Relaxed surfaces of Ta11B4Bi2Na (I-4m2)

Miller indices refer to the conventional cell with roughly a = 3.3 Å, c = 54.7 Å. A slab's termination, or an adsorbate's site, needn't be the most stable one. Unless it was free, the lattice is the bulk crystal's, which may come from another functional.

A (001) slab (8 B, 4 Bi, 2 Na and 22 Ta atoms), relaxed in r2SCAN:
36
Lattice="4.6549 0 0 0 4.6549 0 0 0 42.3107" pbc="T T F"
Na 1.164 1.164 7.766
Bi 3.491 1.164 10.002
Bi 1.164 3.491 10.002
Ta 1.164 1.164 11.934
Ta 3.491 3.491 11.94
Ta 3.491 1.164 13.488
Ta 1.164 3.491 13.488
Ta 1.164 1.164 15.094
Ta 3.491 3.491 15.092
Ta 3.491 1.164 16.879
Ta 1.164 3.491 16.879
B 1.164 1.164 17.612
B 3.491 3.491 17.612
B 2.328 0 18.669
B 0 2.328 18.669
Ta 0 0 19.431
Ta 2.327 2.327 19.431
Ta 2.328 0 21.155
Ta 0 2.327 21.155
Ta 0 0 22.88
Ta 2.327 2.328 22.88
B 2.328 0 23.641
B 0 2.327 23.641
B 3.491 1.164 24.699
B 1.164 3.491 24.699
Ta 1.164 1.164 25.432
Ta 3.491 3.491 25.432
Ta 3.491 1.164 27.218
Ta 1.164 3.491 27.217
Ta 1.164 1.164 28.823
Ta 3.491 3.491 28.823
Ta 3.491 1.164 30.37
Ta 1.164 3.491 30.377
Bi 1.164 1.164 32.309
Bi 3.491 3.491 32.308
Na 1.164 3.491 34.544

A (112) slab (20 B, 10 Bi, 5 Na and 55 Ta atoms), relaxed in r2SCAN with the first 28 atoms held:
90
Lattice="4.6549 0 0 0 27.5093 0 0 0 25.8953" pbc="T T F"
Ta 1.164 18.029 11.008
Ta 3.491 19.578 11.14
Ta 1.164 21.176 11.275
Ta 3.491 22.956 11.427
B 1.164 23.68 11.488
B 3.491 3.239 12.088
Ta 1.164 3.963 12.15
Ta 3.491 5.743 12.301
Ta 1.164 7.34 12.436
Ta 3.491 8.89 12.568
Bi 1.164 10.844 12.734
B 0 24.641 12.738
Ta 2.327 25.4 12.802
Na 3.491 13.361 12.948
Ta 0 27.115 12.948
Ta 2.327 1.322 13.093
B 0 2.08 13.158
Bi 1.164 15.878 13.161
Ta 3.491 17.832 13.327
Ta 1.164 19.381 13.459
Ta 3.491 20.979 13.594
Ta 1.164 22.759 13.746
B 3.491 23.483 13.807
B 1.164 3.042 14.407
Ta 3.491 3.766 14.469
Ta 1.164 5.546 14.62
Ta 3.491 7.143 14.756
Ta 1.164 8.693 14.887
Bi 1.214 10.168 6.734
Na 3.472 15.268 7.161
Bi 1.143 17.352 7.425
B 3.604 3.49 7.662
Ta 1.295 4.166 7.715
Ta 3.57 5.888 7.66
Ta 1.219 7.37 7.729
Ta 3.541 8.922 7.747
B 4.558 25.045 8.304
Ta 4.641 27.419 8.287
Ta 2.24 25.736 8.371
B 0.043 2.352 8.519
Ta 2.374 1.636 8.616
Ta 3.471 18.438 8.677
Ta 1.137 19.951 8.821
Ta 3.456 21.418 8.946
B 3.455 23.874 9.122
Ta 1.111 23.179 9.231
B 1.227 3.351 9.868
Ta 3.542 4.099 9.914
Ta 1.207 5.832 10.007
Ta 1.188 9.027 10.001
Bi 3.512 10.861 10.022
Ta 3.529 7.455 10.071
Na 1.172 13.339 10.156
Bi 3.492 16.128 10.539
B 2.279 24.831 10.503
Ta 4.623 25.593 10.57
Ta 2.314 27.288 10.662
Ta 0.008 1.482 10.821
B 2.34 2.252 10.889
B 2.34 24.47 15.007
Ta 0.008 25.24 15.075
Ta 2.314 26.943 15.233
Ta 4.623 1.128 15.325
B 2.279 1.891 15.392
Bi 3.492 10.594 15.357
Na 1.172 13.383 15.74
Ta 3.529 19.266 15.824
Bi 3.512 15.861 15.873
Ta 1.188 17.695 15.895
Ta 1.207 20.89 15.889
Ta 3.542 22.622 15.981
B 1.227 23.371 16.027
Ta 1.111 3.542 16.664
B 3.455 2.848 16.774
Ta 3.456 5.304 16.949
Ta 1.137 6.771 17.074
Ta 3.471 8.284 17.218
Ta 2.374 25.086 17.28
B 0.043 24.369 17.376
Ta 2.24 0.986 17.524
B 4.558 1.677 17.591
Ta 4.641 26.812 17.608
Ta 3.541 17.799 18.149
Ta 1.219 19.352 18.166
Ta 3.57 20.834 18.236
Ta 1.295 22.555 18.18
B 3.604 23.232 18.233
Bi 1.143 9.37 18.47
Na 3.472 11.454 18.735
Bi 1.214 16.554 19.161

A (101) slab (16 B, 8 Bi, 4 Na and 44 Ta atoms), relaxed in r2SCAN with the first 27 atoms held:
72
Lattice="3.2915 0 0 -1.6457 27.46 0 0 0 27.7394" pbc="T T F"
B 0 2.281 11.554
B 1.646 3.343 11.618
Ta 1.646 5.852 11.769
Ta 1.646 9.005 11.958
Na 1.646 13.483 12.227
Ta 1.646 17.962 12.496
Ta 1.646 21.115 12.685
B 1.646 23.624 12.836
Ta 0 25.445 12.945
Ta 1.646 1.423 13.152
Ta 0 3.97 13.304
Ta 0 7.353 13.508
Bi 0 10.863 13.718
Bi 0 15.906 14.021
Ta 0 19.416 14.232
Ta 0 22.8 14.435
B 1.646 24.587 14.542
Ta 1.646 27.065 14.691
B 0 2.084 14.84
B 1.646 3.146 14.904
Ta 1.646 5.655 15.054
Ta 1.646 8.807 15.244
Na 1.646 13.286 15.513
Ta 1.646 17.765 15.781
Ta 1.646 20.918 15.971
B 1.646 23.427 16.121
Ta 0 25.248 16.231
Bi 0 17.452 6.421
Ta 0 20.097 7.705
Na 1.646 15.02 7.864
Ta 0 23.334 8.133
B 1.646 24.92 8.316
Ta 1.646 27.412 8.299
Ta 1.646 8.642 8.399
B 0 2.508 8.459
B 1.646 3.366 8.533
Ta 1.646 5.964 8.477
Ta 1.646 18.326 8.898
Ta 1.646 21.429 9.415
B 1.646 23.868 9.749
Bi 0 10.701 9.835
Ta 0 25.681 9.765
Ta 1.646 1.544 9.902
Ta 0 4.173 10.036
Ta 0 7.456 10.167
Bi 0 16.297 10.467
Ta 0 19.614 10.885
Ta 0 22.984 11.21
B 1.646 24.77 11.358
Ta 1.646 27.268 11.462
Ta 1.646 1.211 16.387
Ta 0 3.757 16.562
Ta 0 7.146 16.865
Bi 0 10.452 17.281
Ta 0 19.342 17.579
Ta 0 22.599 17.675
B 1.646 24.403 17.691
B 0 1.838 18.026
Bi 0 16.139 17.958
Ta 1.646 26.855 17.985
B 1.646 2.879 18.103
Ta 1.646 5.309 18.355
Ta 1.646 8.42 18.857
B 1.646 23.374 19.121
Ta 1.646 20.901 19.298
Ta 0 24.971 19.302
Ta 1.646 18.217 19.38
Ta 1.646 1.037 19.525
Ta 0 3.417 19.702
Na 1.646 11.728 19.873
Ta 0 6.651 20.064
Bi 0 9.303 21.334

A (116) slab (20 B, 10 Bi, 5 Na and 55 Ta atoms), relaxed in r2SCAN with the first 34 atoms held:
90
Lattice="4.6549 0 0 0 28.286 0 0 0 27.1853" pbc="T T F"
Ta 3.491 22.134 11.41
B 1.164 22.838 11.589
Ta 1.164 4.436 11.705
Ta 0 28.231 11.762
B 2.327 0.683 11.95
Bi 1.164 14.867 11.961
Ta 3.491 5.99 12.101
Ta 3.491 16.767 12.445
Ta 1.164 7.497 12.485
Ta 1.164 18.275 12.829
Bi 3.491 9.397 12.969
B 0 23.582 12.98
Ta 3.491 19.828 13.224
Ta 2.327 24.319 13.168
B 3.491 1.426 13.34
Ta 1.164 2.13 13.52
Na 1.164 11.845 13.593
Ta 0 25.988 13.593
Ta 1.164 21.559 13.665
B 3.491 22.264 13.845
Ta 3.491 3.862 13.961
Ta 2.327 27.656 14.018
B 0 0.108 14.206
Bi 3.491 14.293 14.216
Ta 1.164 5.415 14.357
Ta 3.491 6.922 14.74
Ta 1.164 16.193 14.7
Ta 3.491 17.7 15.084
Bi 1.164 8.822 15.224
B 2.327 23.007 15.235
Ta 0 23.745 15.423
Ta 1.164 19.254 15.48
B 1.164 0.852 15.596
Ta 3.491 1.556 15.775
Bi 1.128 17.519 6.372
Na 1.165 14.687 7.593
Ta 3.455 18.189 7.887
Ta 1.123 19.692 8.325
Ta 3.447 21.099 8.7
B 4.548 24.759 8.68
Ta 2.235 25.423 8.858
B 3.571 2.524 9.027
Ta 4.629 27.105 9.043
Ta 1.263 3.173 9.196
Ta 1.103 22.766 9.28
B 3.446 23.467 9.302
Ta 3.536 4.912 9.486
Bi 1.18 9.405 9.515
Bi 3.489 15.634 9.518
Ta 2.358 0.495 9.627
B 0.023 1.228 9.645
Ta 1.184 6.427 9.807
Ta 1.158 17.456 9.961
Ta 3.508 7.941 10.267
Na 3.507 11.628 10.308
Ta 3.476 18.914 10.552
B 2.28 24.162 10.813
Ta 1.15 20.455 10.982
Ta 4.623 24.902 11.008
B 1.208 1.971 11.164
Ta 3.52 2.691 11.347
Ta 2.308 26.568 11.357
Ta 3.52 20.999 15.839
Ta 2.308 25.408 15.828
B 1.208 21.719 16.021
Ta 1.15 3.234 16.203
Ta 4.623 27.074 16.177
B 2.28 27.814 16.373
Ta 3.476 4.775 16.634
Na 3.507 12.062 16.877
Ta 3.508 15.749 16.918
Ta 1.158 6.234 17.225
Ta 1.184 17.262 17.378
B 0.023 22.462 17.541
Ta 2.358 23.195 17.558
Bi 3.489 8.056 17.667
Bi 1.18 14.284 17.67
Ta 3.536 18.778 17.7
B 3.446 0.223 17.884
Ta 1.103 0.924 17.905
Ta 1.263 20.517 17.989
Ta 4.629 24.871 18.143
B 3.571 21.166 18.158
Ta 2.235 26.553 18.327
Ta 3.447 2.591 18.485
B 4.548 27.217 18.505
Ta 1.123 3.998 18.861
Ta 3.455 5.501 19.298
Na 1.165 9.003 19.592
Bi 1.128 6.171 20.813

A (114) slab (20 B, 10 Bi, 5 Na and 55 Ta atoms), relaxed in r2SCAN with the first 32 atoms held:
90
Lattice="4.6549 0 0 2.3274 27.8031 0 0 0 25.9499" pbc="T T F"
B 4.655 1.669 10.885
Ta 3.491 22.616 10.901
B 5.819 23.332 11.022
Bi 1.164 10.437 11.193
Na 3.491 12.927 11.616
Bi 5.819 15.418 12.039
B 1.164 2.522 12.21
Ta 3.491 3.239 12.332
B 4.655 24.186 12.348
Ta 3.491 17.351 12.367
Ta 2.327 24.937 12.475
Ta 1.164 5 12.631
Ta 5.819 18.884 12.628
Ta 4.655 26.634 12.764
Ta 3.491 6.581 12.899
Ta 3.491 20.465 12.896
Ta 4.655 0.528 13.052
B 2.327 1.279 13.179
Ta 1.164 8.114 13.16
Ta 5.819 22.226 13.195
B 3.491 22.943 13.317
Bi 3.491 10.047 13.488
Na 1.164 12.538 13.911
Bi 3.491 15.028 14.334
B 3.491 2.133 14.505
Ta 1.164 2.849 14.626
B 2.327 23.796 14.642
Ta 5.819 16.961 14.662
Ta 4.655 24.547 14.77
Ta 3.491 4.611 14.925
Ta 3.491 18.495 14.922
Ta 2.327 26.244 15.058
Bi 5.783 17.421 6.426
Bi 3.533 10.041 7.63
Ta 3.454 18.369 7.725
B 1.264 3.207 7.821
Ta 3.609 3.871 7.934
Ta 5.781 19.895 8.048
B 4.55 24.99 7.967
Ta 1.234 5.612 8.06
Ta 2.235 25.67 8.091
Ta 4.637 27.353 8.141
Ta 3.54 7.125 8.247
Na 1.207 12.207 8.17
Ta 3.449 21.346 8.279
Ta 4.698 1.253 8.593
B 2.364 1.98 8.558
Ta 1.208 8.672 8.583
Ta 5.76 23.053 8.73
B 3.449 23.756 8.692
Bi 3.489 15.964 9.476
Ta 5.814 17.805 9.879
B 3.545 2.848 9.996
Ta 1.21 3.586 10.117
B 2.279 24.578 10.141
Ta 3.531 5.303 10.347
Ta 3.477 19.321 10.316
Ta 4.624 25.331 10.274
Ta 2.31 27.017 10.496
Ta 1.196 6.895 10.605
Ta 3.508 8.51 10.639
Ta 5.805 20.898 10.614
Ta 2.33 0.896 10.789
Ta 1.157 6.161 15.209
Ta 5.843 20.134 15.159
Ta 2.303 0.134 15.258
B 4.611 0.889 15.389
Ta 3.531 21.861 15.408
B 5.871 22.596 15.531
Ta 3.492 7.678 15.676
Bi 1.167 9.574 16.032
B 1.128 1.718 16.845
Ta 3.438 2.419 16.796
Ta 3.512 16.73 16.915
Ta 2.365 24.182 16.948
B 4.684 23.456 16.994
Na 3.509 13.179 17.077
Ta 1.129 4.143 17.237
Ta 5.845 18.286 17.225
Ta 3.546 19.798 17.44
Ta 4.637 25.908 17.391
Ta 6.901 27.605 17.445
Ta 3.463 5.58 17.523
B 2.234 0.481 17.564
Ta 5.927 21.547 17.584
B 3.581 22.212 17.705
Ta 1.145 7.091 17.762
Bi 5.838 15.354 17.818
Bi 3.473 8.07 19.128
Na 1.147 10.15 19.315

A (110) slab (20 B, 10 Bi, 5 Na and 55 Ta atoms), relaxed in r2SCAN with the first 36 atoms held:
90
Lattice="4.6549 0 0 -2.3274 27.4107 0 0 0 25.3734" pbc="T T F"
B 3.491 3.547 10.941
Ta 1.164 4.273 10.941
Ta 3.491 6.06 10.941
Ta 1.164 7.663 10.941
Ta 3.491 9.218 10.941
Bi 1.164 11.179 10.941
Na -1.164 13.705 10.941
Bi 1.164 16.231 10.941
Ta -1.164 18.192 10.941
Ta 1.164 19.748 10.941
Ta -1.164 21.351 10.941
Ta 1.164 23.137 10.941
B -1.164 23.864 10.941
Ta 0 0 12.105
Ta 2.327 1.722 12.105
B 0 2.483 12.105
B 2.327 24.927 12.105
Ta 0 25.689 12.105
B 1.164 3.547 13.269
Ta 3.491 4.273 13.269
Ta 1.164 6.06 13.269
Ta 3.491 7.663 13.269
Ta 1.164 9.218 13.269
Bi 3.491 11.179 13.269
Na 1.164 13.705 13.269
Bi -1.164 16.231 13.269
Ta 1.164 18.192 13.269
Ta -1.164 19.748 13.269
Ta 1.164 21.351 13.269
Ta -1.164 23.137 13.269
B 1.164 23.864 13.269
Ta 2.327 0 14.432
Ta 0 1.722 14.432
B 2.327 2.483 14.432
B 0 24.927 14.432
Ta 2.327 25.689 14.432
Ta 0 0 7.48
Ta 2.417 1.74 7.677
B 0.08 2.423 7.655
Bi 3.507 10.513 7.749
Bi -1.179 16.898 7.749
B 2.247 24.987 7.655
Ta -0.089 25.671 7.677
Na 1.164 13.705 7.811
B 1.185 3.562 8.527
B 1.143 23.848 8.527
Ta 1.191 6.058 8.616
Ta 3.514 7.587 8.618
Ta -1.186 19.824 8.618
Ta 1.137 21.352 8.616
Ta 3.535 4.231 8.732
Ta 1.18 9.153 8.697
Ta 1.147 18.258 8.697
Ta -1.208 23.179 8.732
Ta 2.327 0 9.812
Ta 0.029 1.715 9.87
B 2.376 2.477 9.869
B -0.048 24.934 9.869
Ta 2.298 25.695 9.87
B 3.434 3.515 15.512
Ta 1.117 4.259 15.515
Ta 1.21 23.152 15.515
B -1.106 23.896 15.512
Ta 3.452 5.996 15.57
Ta 1.127 7.621 15.613
Ta 1.2 19.79 15.613
Ta -1.124 21.414 15.57
Ta 3.468 9.198 15.817
Ta -1.141 18.213 15.817
Bi 1.145 11.094 15.908
Bi 1.183 16.317 15.908
Na -1.164 13.705 15.954
Ta 2.28 1.708 16.638
Ta 0.048 25.702 16.638
Ta 0 0 16.829
B -0.041 2.439 16.783
B 2.369 24.972 16.783
B 1.066 3.511 17.722
Ta 3.367 4.18 17.72
Ta -1.039 23.23 17.72
B 1.261 23.9 17.722
Ta 1.091 5.908 17.898
Ta 1.236 21.503 17.898
Ta 3.437 7.413 17.958
Ta 1.117 8.955 18.007
Ta 1.211 18.456 18.007
Ta -1.11 19.998 17.958
Na 1.164 13.705 18.906
Bi 3.446 10.242 19.049
Bi -1.119 17.169 19.049

A (103) slab (16 B, 8 Bi, 4 Na and 44 Ta atoms), relaxed in r2SCAN with the first 34 atoms held:
72
Lattice="3.2915 0 0 -1.6457 27.8518 0 0 0 29.506" pbc="T T F"
Ta 1.646 4.214 11.778
Bi 0 14.516 11.961
Ta 0 24.115 12.018
Ta 1.646 7.322 12.338
Ta 0 17.976 12.585
Ta 0 27.504 12.629
Ta 0 2.164 13.081
Na 1.646 11.738 13.133
Ta 0 21.312 13.186
B 1.646 23.074 13.503
Ta 0 5.5 13.682
Ta 1.646 16.154 13.929
Ta 1.646 25.518 13.943
Bi 0 8.96 14.305
B 0 0.11 14.383
Ta 1.646 19.262 14.489
B 1.646 1.157 14.572
B 1.646 21.736 14.934
Ta 1.646 3.63 15.017
Bi 0 13.932 15.201
Ta 0 23.532 15.258
Ta 1.646 6.739 15.577
Ta 0 17.393 15.824
Ta 0 26.921 15.868
Ta 0 1.58 16.32
Na 1.646 11.154 16.373
Ta 0 20.729 16.425
B 1.646 22.49 16.742
Ta 0 4.916 16.921
Ta 1.646 15.57 17.168
Ta 1.646 24.934 17.183
Bi 0 8.376 17.545
B 1.646 27.378 17.623
Ta 1.646 18.679 17.728
Ta 1.646 18.113 7.256
Ta 1.646 20.677 8.011
Bi 0 15.742 8.067
B 1.646 22.978 8.796
Ta 0 24.577 8.978
Ta 0 18.739 9.297
Na 1.646 13.157 9.447
Ta 1.646 0.284 9.572
Ta 0 2.663 10.01
Ta 0 21.896 10.026
Bi 0 9.023 10.328
B 1.646 23.653 10.416
Ta 0 6.063 10.59
Ta 1.646 16.776 10.565
Ta 1.646 26.126 10.67
B 0 0.679 11.206
Ta 1.646 19.859 11.278
B 1.646 1.728 11.397
B 1.646 22.332 11.778
B 1.646 0.572 17.785
B 1.646 21.182 18.036
Ta 1.646 3.033 18.247
Ta 0 22.968 18.472
Ta 1.646 6.145 18.934
Ta 0 16.827 18.909
Ta 0 26.276 19.071
Bi 0 13.864 19.191
Ta 0 20.246 19.44
Ta 0 1.003 19.53
B 1.646 21.836 19.684
Na 1.646 9.965 19.982
Ta 0 4.2 20.211
Ta 1.646 24.36 20.26
B 1.646 26.872 20.699
B 0 27.742 20.818
Bi 0 7.282 21.37
Ta 1.646 2.34 21.51
Ta 1.646 4.92 22.22

A (103) slab (24 B, 12 Bi, 6 Na and 66 Ta atoms), relaxed in r2SCAN with the first 34 atoms held:
108
Lattice="3.2915 0 0 -1.6457 27.8518 0 0 0 35.9847" pbc="T T F"
Ta 1.646 3.63 15.017
Bi 0 13.932 15.201
Ta 0 23.532 15.258
Ta 1.646 6.739 15.577
Ta 0 17.393 15.824
Ta 0 26.921 15.868
Ta 0 1.58 16.32
Na 1.646 11.154 16.373
Ta 0 20.729 16.425
B 1.646 22.49 16.742
Ta 0 4.916 16.921
Ta 1.646 15.57 17.168
Ta 1.646 24.934 17.183
Bi 0 8.376 17.545
B 1.646 27.378 17.623
Ta 1.646 18.679 17.728
B 1.646 0.573 17.811
B 1.646 21.152 18.173
Ta 1.646 3.047 18.257
Bi 0 13.349 18.44
Ta 0 22.948 18.497
Ta 1.646 6.155 18.817
Ta 0 16.809 19.063
Ta 0 26.337 19.107
Ta 0 0.997 19.56
Na 1.646 10.571 19.612
Ta 0 20.145 19.664
B 1.646 21.907 19.982
Ta 0 4.333 20.161
Ta 1.646 14.987 20.407
Ta 1.646 24.351 20.422
Bi 0 7.793 20.784
B 1.646 26.795 20.862
Ta 1.646 18.095 20.967
Ta 1.646 18.364 7.123
Bi 0 15.982 7.832
Ta 1.646 20.858 7.989
B 1.646 23.026 8.897
Na 1.646 13.433 9.077
Ta 0 24.609 9.09
Ta 0 18.88 9.206
Ta 1.646 0.189 9.639
Bi 0 8.733 9.819
Ta 0 2.558 10.007
Ta 0 21.93 10.116
Ta 0 5.806 10.399
Ta 1.646 16.891 10.364
B 1.646 23.667 10.529
Ta 1.646 26.103 10.786
B 0 0.633 11.273
Ta 1.646 19.874 11.282
B 1.646 1.66 11.437
Ta 1.646 4.09 11.743
Bi 0 14.681 11.652
Na 1.646 10.934 11.833
B 1.646 22.331 11.859
Ta 1.646 7.265 11.962
Ta 0 24.119 12.157
Ta 0 17.94 12.478
Ta 0 27.487 12.722
Ta 0 2.145 13.136
Ta 0 21.281 13.252
Ta 0 5.53 13.608
B 1.646 23.038 13.588
Ta 1.646 16.114 13.817
Bi 0 8.81 13.987
Ta 1.646 25.517 14.011
B 0 0.109 14.433
Ta 1.646 19.229 14.483
B 1.646 1.154 14.616
B 1.646 21.728 14.975
B 1.646 0.006 21.033
B 1.646 20.599 21.339
Ta 1.646 2.494 21.515
Ta 0 22.379 21.678
Bi 0 12.897 21.982
Ta 1.646 5.601 22.168
Ta 0 25.767 22.303
Ta 0 16.194 22.354
Ta 0 0.439 22.768
Ta 0 19.575 22.805
B 1.646 21.343 23.069
Ta 0 3.77 23.524
Ta 1.646 23.792 23.565
Ta 1.646 14.45 23.998
B 1.646 26.21 24.027
Na 1.646 10.793 24.156
Ta 1.646 17.621 24.192
B 0 27.255 24.216
Bi 0 7.017 24.336
B 1.646 20.08 24.425
Ta 1.646 1.839 24.732
Ta 0 21.847 24.833
Ta 0 15.92 25.543
Ta 0 25.106 25.494
Ta 1.646 4.817 25.642
Ta 0 19.182 25.87
Ta 1.646 27.664 25.934
B 1.646 20.764 26.063
Bi 0 12.998 26.15
Ta 1.646 23.174 26.662
Ta 0 2.833 26.82
Na 1.646 8.286 26.893
B 1.646 25.697 27.129
B 0 26.552 27.259
Ta 1.646 0.873 28.135
Bi 0 5.754 28.159
Ta 1.646 3.377 28.884

A (105) slab (16 B, 8 Bi, 4 Na and 44 Ta atoms), relaxed in r2SCAN with the first 39 atoms held:
72
Lattice="3.2915 0 0 -1.6457 28.6191 0 0 0 30.3404" pbc="T T F"
Ta 1.646 16.478 11.732
B 1.646 23.402 12.092
Ta 1.646 6.936 12.304
Ta 0 1.727 12.458
Ta 1.646 19.503 12.64
Bi 0 14.127 12.744
Ta 1.646 25.78 12.806
Ta 0 4.974 13.433
B 1.646 21.91 13.362
B 1.646 28.158 13.52
Na 1.646 11.234 13.594
B 1.646 0.558 13.826
Ta 0 17.494 13.755
Ta 0 23.658 13.887
Bi 0 8.341 14.444
Ta 1.646 2.965 14.548
Ta 0 20.741 14.73
Ta 1.646 15.531 14.884
Ta 0 26.956 14.877
B 1.646 22.455 15.244
Ta 1.646 5.99 15.456
Ta 0 0.781 15.611
Ta 1.646 18.556 15.792
Bi 0 13.18 15.897
Ta 1.646 24.834 15.958
B 1.646 20.963 16.515
Ta 0 4.027 16.585
Na 1.646 10.287 16.746
B 1.646 27.212 16.672
Ta 0 16.548 16.907
Ta 0 22.711 17.039
B 0 28.231 16.978
Bi 0 7.395 17.596
Ta 1.646 2.019 17.701
Ta 0 19.794 17.882
Ta 1.646 14.585 18.037
Ta 0 26.009 18.03
B 1.646 21.509 18.397
Ta 1.646 5.044 18.609
Ta 0 19.729 7.542
Ta 1.646 17.734 8.365
Ta 0 22.675 8.678
B 1.646 24.189 9.196
Bi 0 15.371 9.275
Ta 1.646 20.542 9.542
Ta 1.646 26.699 9.793
Na 1.646 12.254 10.181
B 1.646 22.849 10.373
B 0 0.458 10.525
Ta 0 18.465 10.529
B 1.646 1.29 10.811
Bi 0 8.945 10.778
Ta 0 24.625 10.779
Ta 1.646 3.934 11.599
Ta 0 21.675 11.626
Ta 0 27.828 11.738
Ta 1.646 28.442 18.729
Ta 1.646 17.619 18.766
Ta 1.646 23.862 19.155
B 1.646 20.163 19.487
Bi 0 12.578 19.556
Ta 0 3.045 19.821
B 1.646 26.246 19.752
Ta 0 21.718 20.032
B 0 27.254 20.056
Na 1.646 9.248 20.16
Ta 1.646 0.948 20.823
Ta 0 25.135 21.032
Bi 0 6.136 21.068
Ta 1.646 27.43 21.736
Ta 1.646 3.767 21.984
Ta 0 1.778 22.815

A (105) slab (24 B, 12 Bi, 6 Na and 66 Ta atoms), relaxed in r2SCAN with the first 40 atoms held:
108
Lattice="3.2915 0 0 -1.6457 28.6191 0 0 0 36.6453" pbc="T T F"
Ta 1.646 15.531 14.884
Ta 0 26.956 14.877
B 1.646 22.455 15.244
Ta 1.646 5.99 15.456
Ta 0 0.781 15.611
Ta 1.646 18.556 15.792
Bi 0 13.18 15.897
Ta 1.646 24.834 15.958
B 1.646 20.963 16.515
Ta 0 4.027 16.585
Na 1.646 10.287 16.746
B 1.646 27.212 16.672
Ta 0 16.548 16.907
Ta 0 22.711 17.039
B 0 28.231 16.978
Bi 0 7.395 17.596
Ta 1.646 2.019 17.701
Ta 0 19.794 17.882
Ta 1.646 14.585 18.037
Ta 0 26.009 18.03
B 1.646 21.509 18.397
Ta 1.646 5.044 18.609
Ta 1.646 28.453 18.763
Ta 1.646 17.61 18.945
Bi 0 12.234 19.049
Ta 1.646 23.887 19.111
Ta 0 3.081 19.738
B 1.646 20.017 19.667
B 1.646 26.266 19.825
Na 1.646 9.341 19.899
Ta 0 15.601 20.06
B 0 27.284 20.131
Ta 0 21.765 20.192
Bi 0 6.448 20.749
Ta 1.646 1.072 20.853
Ta 0 18.848 21.035
Ta 1.646 13.638 21.189
Ta 0 25.063 21.182
B 1.646 20.563 21.549
Ta 1.646 4.097 21.761
Ta 0 19.944 7.5
Ta 1.646 17.926 8.222
Ta 0 22.76 8.764
Bi 0 15.567 9.033
Bi 0 5.733 9.347
B 1.646 24.245 9.329
Ta 1.646 20.63 9.562
Na 1.646 8.852 9.654
Ta 1.646 26.622 9.829
Na 1.646 12.791 10.101
Ta 0 18.556 10.452
B 1.646 22.885 10.478
B 0 0.548 10.616
B 1.646 1.378 10.883
Ta 0 24.637 10.906
Ta 1.646 3.852 11.159
Ta 1.646 16.558 11.48
Ta 0 21.684 11.693
Ta 0 27.868 11.742
Ta 1.646 6.402 11.876
B 1.646 23.378 12.254
Ta 0 1.747 12.536
Bi 0 14.306 12.622
Ta 1.646 19.482 12.641
Ta 1.646 25.792 12.888
Ta 0 4.853 13.38
B 1.646 21.905 13.459
B 1.646 28.163 13.55
Ta 0 17.459 13.682
Bi 0 8.069 13.794
B 1.646 0.552 13.862
Ta 0 23.657 13.956
Ta 1.646 2.938 14.578
Ta 0 20.716 14.756
Ta 1.646 27.522 21.911
Ta 1.646 16.688 22.06
Ta 1.646 22.946 22.209
B 1.646 19.112 22.734
Bi 0 11.576 22.885
B 1.646 25.322 22.928
Ta 0 2.149 22.983
B 0 26.335 23.245
Ta 0 14.795 23.256
Ta 0 20.84 23.27
Ta 1.646 0.109 24.044
Bi 0 5.279 24.038
Ta 0 17.925 24.087
Ta 0 24.092 24.237
B 1.646 19.658 24.506
Ta 1.646 13.272 24.787
Ta 1.646 26.506 25.01
Ta 1.646 3.025 25.193
Ta 1.646 15.872 25.435
Ta 1.646 21.959 25.36
B 1.646 18.323 25.66
B 1.646 24.297 25.983
Ta 0 1.025 26.237
Ta 0 19.838 26.216
B 0 25.285 26.306
Na 1.646 6.785 26.561
Na 1.646 10.842 26.992
Ta 0 27.548 27.148
Ta 0 23.153 27.248
Bi 0 14.004 27.3
Bi 0 4.011 27.64
Ta 1.646 25.42 28.002
Ta 1.646 1.647 28.462
Ta 1.646 28.253 29.206

A (107) slab (16 B, 8 Bi, 4 Na and 44 Ta atoms), relaxed in r2SCAN with the first 48 atoms held:
72
Lattice="3.2915 0 0 -1.6457 29.7331 0 0 0 31.4585" pbc="T T F"
Ta 0 20.692 11.798
B 0 29.177 11.793
Bi 0 13.051 12.156
B 1.646 22.343 12.491
Ta 1.646 18.408 12.623
Ta 0 26.857 12.603
Na 1.646 10.084 12.695
Ta 1.646 1.761 12.767
Bi 0 7.118 13.233
Ta 0 16.292 13.519
Ta 1.646 24.632 13.453
B 1.646 20.725 13.596
Ta 1.646 29.209 13.592
Ta 1.646 4.673 13.991
Ta 0 22.407 14.304
Ta 1.646 14.221 14.433
B 1.646 26.921 14.416
Ta 0 19.417 14.832
B 0 27.902 14.828
Ta 0 2.601 14.905
Bi 0 11.775 15.191
B 1.646 21.067 15.526
Ta 0 25.582 15.638
Na 1.646 8.809 15.729
Ta 1.646 17.132 15.657
Ta 1.646 0.486 15.801
Bi 0 5.842 16.268
Ta 1.646 23.357 16.488
Ta 0 15.017 16.553
B 1.646 19.449 16.631
Ta 1.646 27.934 16.626
Ta 1.646 3.397 17.025
Ta 0 21.132 17.338
B 1.646 25.646 17.45
Ta 1.646 12.945 17.468
Ta 0 1.326 17.94
Ta 0 18.142 17.866
B 0 26.626 17.862
Bi 0 10.5 18.225
B 1.646 19.792 18.56
Ta 1.646 15.857 18.691
Ta 0 24.306 18.672
Na 1.646 7.534 18.764
Ta 0 28.943 18.836
Bi 0 4.567 19.302
Ta 1.646 22.081 19.522
B 1.646 18.174 19.665
Ta 1.646 26.659 19.661
Ta 0 19.308 7.52
Ta 1.646 17.246 8.105
Bi 0 14.836 8.703
Ta 0 22.049 9.005
Na 1.646 12.178 9.402
Ta 1.646 19.833 9.623
B 1.646 23.491 9.705
Ta 0 17.659 10.374
Ta 1.646 25.892 10.565
B 1.646 22.015 10.714
Ta 1.646 15.54 11.27
Ta 0 23.727 11.329
B 1.646 28.257 11.515
Ta 1.646 2.091 20.189
Ta 0 19.796 20.207
B 1.646 24.355 20.408
B 0 25.313 20.823
Ta 1.646 29.688 21.096
Ta 0 23.093 21.544
Ta 0 27.506 21.855
Ta 1.646 25.293 22.518
Bi 0 2.775 22.67
Ta 1.646 0.376 23.378
Ta 1.646 28.048 23.952
